Relaxed structures from a DFT study of interstitial H in amorphous InGaZnO4 (cooled at 270 K/ps)

They can include metastable forms and reference structures, such as a clean host or a free molecule. Learned potentials proposed many of the starting structures, and made any amorphous part.

A periodic cell (Ga24HIn24O96Zn24, charge -1), relaxed in r2SCAN:
169
Lattice="13.0612 0 0 0 13.0612 0 0 0 13.0612" pbc="T T T"
In 2.066 12.224 0.07
Ga 1.312 2.619 0.229
O 2.174 4.305 0.207
O 10.666 0.015 0.328
O 9.533 6.022 0.31
O 12.59 1.944 0.523
Ga 6.557 3.934 0.491
In 7.554 7.02 0.546
O 10.648 10.143 0.484
O 3.535 10.841 0.565
Ga 11.718 11.587 0.613
O 8.51 8.842 0.806
In 11.463 6.169 1.064
O 5.721 8.229 1.127
O 7.752 12.2 1.156
In 6.896 10.226 1.43
O 5.188 4.12 1.686
Ga 11.563 1.055 1.844
O 7.903 3.843 1.759
O 11.842 8.026 1.779
In 5.755 0.088 1.99
O 1.736 2.675 2.129
O 2.237 12.651 2.099
In 3.215 4.364 2.228
O 11.433 4.497 2.226
In 10.012 9.165 2.273
O 12.205 12.341 2.268
Zn 8.679 0.147 2.455
O 9.897 1.683 2.462
Zn 9.664 3.678 2.484
O 3.41 8.388 2.481
O 5.401 11.196 2.587
O 4.382 1.476 2.696
O 6.985 6.632 2.66
O 1.153 10.13 2.704
In 3.406 10.507 2.684
Ga 2.618 1.24 2.838
O 1.477 5.386 2.828
Ga 5.163 7.543 2.772
Zn 6.672 4.751 2.994
Ga 12.929 8.88 2.995
In 0.113 3.815 3.138
O 8.184 10.034 3.183
O 7.04 0.89 3.424
O 12.353 1.832 3.457
O 4.233 6.076 3.467
In 0.845 11.999 3.539
O 11.484 9.781 3.843
In 2.324 7.049 3.882
O 9.557 7.843 3.914
Zn 7.688 8.07 3.908
O 9.545 12.584 4.126
O 0.416 7.699 4.246
O 5.803 8.594 4.167
Zn 5.031 2.425 4.282
O 1.765 0.825 4.433
O 3.398 3.564 4.402
Zn 11.096 11.581 4.503
O 9.684 3.622 4.64
O 2.94 11.344 4.605
In 9.85 1.504 4.675
O 6.254 3.973 4.711
In 7.978 11.046 5.014
Ga 6.755 0.314 5.187
Ga 0.019 1.485 5.205
Ga 10.415 8.787 5.238
O 12.685 12.543 5.161
O 0.128 3.544 5.277
In 4.653 5.248 5.411
O 5.01 0.9 5.563
Zn 7.961 3.624 5.615
O 2.762 8.468 5.728
O 2.525 5.861 5.756
O 8.035 1.552 5.941
Zn 11.244 3.804 5.917
O 9.926 10.489 5.871
Zn 12.998 8.051 6.037
Ga 5.701 8.625 5.997
In 3.098 0.163 6.052
In 2.118 3.767 6.117
Ga 3.032 10.218 6.081
O 11.362 1.721 6.163
O 11.161 7.503 6.232
O 7.516 9.073 6.217
O 5.445 6.88 6.507
O 4.776 10.084 6.732
O 1.646 1.66 6.776
Zn 0.053 11.659 6.828
O 12.596 9.818 6.942
O 2.013 11.509 7.032
O 4.179 4.074 7.148
Ga 2.496 7.182 7.056
O 7.769 4.436 7.342
H 7.434 12.047 7.271
O 10.742 4.651 7.568
O 0.783 7.37 7.658
Zn 10.309 11.263 7.699
Zn 7.95 1.29 7.927
Zn 6.007 3.904 7.877
Zn 10.82 6.659 7.87
Ga 8.095 8.73 7.965
O 6.873 12.387 7.982
O 4.01 12.788 8.107
O 1.466 4.116 8.172
Zn 5.347 11.187 8.19
O 11.921 12.363 8.156
In 11.035 1.261 8.282
O 9.063 7.241 8.39
O 9.354 12.973 8.415
O 6.273 2.106 8.478
Ga 9.148 4.316 8.54
O 3.508 6.794 8.534
Zn 5.529 6.817 8.482
Ga 1.325 2.138 8.584
O 8.973 10.191 8.62
O 12.575 2.565 8.739
Zn 12.58 4.493 8.738
In 0.405 9.194 8.673
Ga 4.733 1.28 8.843
O 9.339 2.499 8.923
O 6.508 8.404 8.926
O 2.506 9.486 8.988
In 3.305 4.658 9.124
In 2.391 11.65 9.179
O 3.243 2.413 9.374
O 5.442 5.07 9.437
O 11.781 6.051 9.515
O 1.37 0.507 9.556
In 8.114 11.742 9.752
O 6.025 10.873 10.022
Zn 12.667 12.676 10.021
O 0.489 10.95 10.061
O 8.65 5.07 10.232
Zn 8.873 7.101 10.287
In 2.846 7.806 10.298
O 5.024 0.673 10.574
O 0.05 8.441 10.597
O 11.411 0.913 10.675
Zn 9.43 1.716 10.749
O 2.226 5.763 10.666
Zn 6.71 4.753 10.794
Ga 6.282 9.068 10.752
Zn 2.868 1.1 10.877
Ga 11.949 7.088 10.991
O 8.005 0.459 11.175
O 4.719 8.127 11.168
O 3.009 11.985 11.172
O 10.378 7.946 11.345
O 7.785 8.204 11.459
O 8.99 10.938 11.476
O 0.434 3.299 11.561
Ga 0.761 9.854 11.591
Ga 6.384 1.275 11.678
Ga 11.934 2.283 11.843
In 4.993 11.787 11.751
O 6.685 3.021 11.943
O 10.259 3.038 11.896
Ga 1.138 5.032 11.933
Zn 9.456 4.711 12.036
O 2.202 8.82 12.073
Ga 9.384 9.295 12.195
O 12.684 6.063 12.381
O 5.997 10.161 12.503
O 6.729 5.497 12.566
O 2.256 1.185 12.661
Zn 8.97 12.422 12.709
O 0.262 11.183 12.788
O 5.534 0.335 13.022
In 4.111 8.926 13.04

A periodic cell (Ga24HIn24O96Zn24, charge -1), relaxed in HSE06:
169
Lattice="13.0612 0 0 0 13.0612 0 0 0 13.0612" pbc="T T T"
In 2.072 12.222 0.08
Ga 1.307 2.623 0.234
O 2.156 4.311 0.224
O 9.522 6.016 0.302
O 10.676 13.058 0.317
O 12.585 1.951 0.513
Ga 6.545 3.948 0.502
In 7.538 7.022 0.549
O 10.641 10.133 0.495
O 3.47 10.803 0.612
Ga 11.723 11.57 0.615
O 8.493 8.837 0.801
In 11.447 6.17 1.043
O 5.678 8.247 1.133
O 7.752 12.178 1.155
In 6.881 10.227 1.43
O 5.164 4.108 1.682
Ga 11.548 1.048 1.817
O 7.89 3.861 1.765
O 11.824 8.005 1.794
In 5.723 0.075 1.996
O 1.735 2.687 2.135
O 2.201 12.671 2.1
In 3.208 4.367 2.243
O 11.436 4.517 2.223
In 9.998 9.149 2.265
O 12.194 12.339 2.263
Zn 8.656 0.142 2.457
O 9.887 1.675 2.456
Zn 9.662 3.675 2.483
O 6.959 6.638 2.635
O 3.387 8.379 2.569
O 5.377 11.187 2.566
O 4.358 1.452 2.714
O 1.127 10.124 2.717
In 3.389 10.477 2.705
O 1.482 5.382 2.85
Ga 5.136 7.552 2.781
Ga 2.592 1.245 2.854
Zn 6.637 4.757 2.989
Ga 12.913 8.865 3.002
In 0.11 3.83 3.128
O 8.177 10.022 3.173
O 7.015 0.867 3.415
O 12.351 1.849 3.401
O 4.233 6.067 3.478
In 0.835 11.99 3.524
O 11.46 9.768 3.83
In 2.314 7.038 3.911
O 9.544 7.837 3.906
Zn 7.677 8.054 3.884
O 9.537 12.587 4.122
O 5.807 8.583 4.174
Zn 5.016 2.417 4.293
O 0.419 7.71 4.262
O 3.395 3.567 4.411
O 1.737 0.825 4.45
Zn 11.084 11.573 4.484
O 9.673 3.607 4.64
O 2.93 11.337 4.605
In 9.808 1.498 4.667
O 6.241 3.98 4.712
In 7.978 11.027 5
Ga 13.034 1.476 5.122
O 12.678 12.532 5.138
Ga 6.745 0.29 5.179
Ga 10.399 8.783 5.223
O 0.137 3.505 5.262
In 4.645 5.249 5.417
O 5.004 0.874 5.558
Zn 7.945 3.623 5.614
O 2.518 5.856 5.769
O 2.746 8.475 5.759
O 8.019 1.54 5.928
Zn 11.237 3.784 5.911
O 9.92 10.485 5.859
Ga 5.708 8.625 5.999
In 3.102 0.168 6.064
O 11.348 1.703 6.123
In 2.126 3.753 6.121
Zn 12.995 8.077 6.056
Ga 3.04 10.221 6.085
O 11.159 7.53 6.235
O 7.516 9.078 6.223
O 5.439 6.883 6.5
O 4.782 10.082 6.73
O 1.775 1.687 6.811
Zn 0.076 11.673 6.818
O 12.61 9.839 6.977
O 2.038 11.522 7.042
Ga 2.489 7.177 7.066
O 4.185 4.096 7.152
O 7.771 4.422 7.347
H 7.475 12.022 7.273
O 10.743 4.644 7.563
O 0.787 7.39 7.674
Zn 10.33 11.258 7.693
Zn 7.955 1.28 7.918
Zn 6.005 3.895 7.894
Zn 10.813 6.651 7.858
Ga 8.102 8.737 7.964
O 6.912 12.375 7.968
O 11.938 12.383 8.141
O 4.03 12.781 8.142
O 1.485 4.121 8.18
Zn 5.371 11.202 8.176
In 11.052 1.263 8.259
O 9.068 7.254 8.391
O 9.376 12.975 8.428
O 6.271 2.091 8.469
Ga 9.151 4.305 8.538
O 3.504 6.797 8.539
Zn 5.527 6.819 8.471
Ga 1.365 2.143 8.584
O 8.984 10.195 8.613
O 12.604 2.55 8.687
Zn 12.593 4.485 8.734
In 0.434 9.21 8.684
Ga 4.734 1.284 8.866
O 9.36 2.492 8.904
O 6.518 8.405 8.919
O 2.517 9.497 9.017
In 3.312 4.667 9.125
In 2.411 11.658 9.197
O 3.267 2.43 9.404
O 5.441 5.074 9.442
O 11.789 6.049 9.512
O 1.405 0.516 9.563
In 8.145 11.741 9.748
O 6.062 10.883 10.019
Zn 12.694 12.697 9.999
O 0.518 10.967 10.065
O 8.644 5.066 10.225
Zn 8.879 7.103 10.285
In 2.865 7.804 10.298
O 5.045 0.693 10.596
O 0.016 8.478 10.595
O 11.438 0.934 10.661
Zn 9.463 1.698 10.729
O 2.244 5.767 10.678
Ga 6.292 9.076 10.732
Zn 6.7 4.76 10.809
Zn 2.878 1.112 10.898
Ga 11.953 7.095 10.979
O 8.017 0.461 11.179
O 4.728 8.15 11.152
O 3.04 11.982 11.193
O 10.375 7.933 11.356
O 7.783 8.217 11.451
O 9 10.929 11.468
O 0.436 3.315 11.566
Ga 0.774 9.86 11.587
Ga 6.41 1.283 11.699
In 5.03 11.816 11.716
Ga 11.942 2.296 11.838
O 10.267 3.038 11.882
Ga 1.145 5.042 11.941
O 6.683 3.029 11.963
Zn 9.454 4.702 12.024
O 2.209 8.813 12.053
Ga 9.38 9.287 12.193
O 12.686 6.077 12.376
O 5.97 10.182 12.504
O 6.704 5.511 12.579
O 2.239 1.179 12.67
Zn 8.969 12.403 12.713
O 0.271 11.18 12.791
O 5.559 0.327 13.03
In 4.124 8.964 13.001
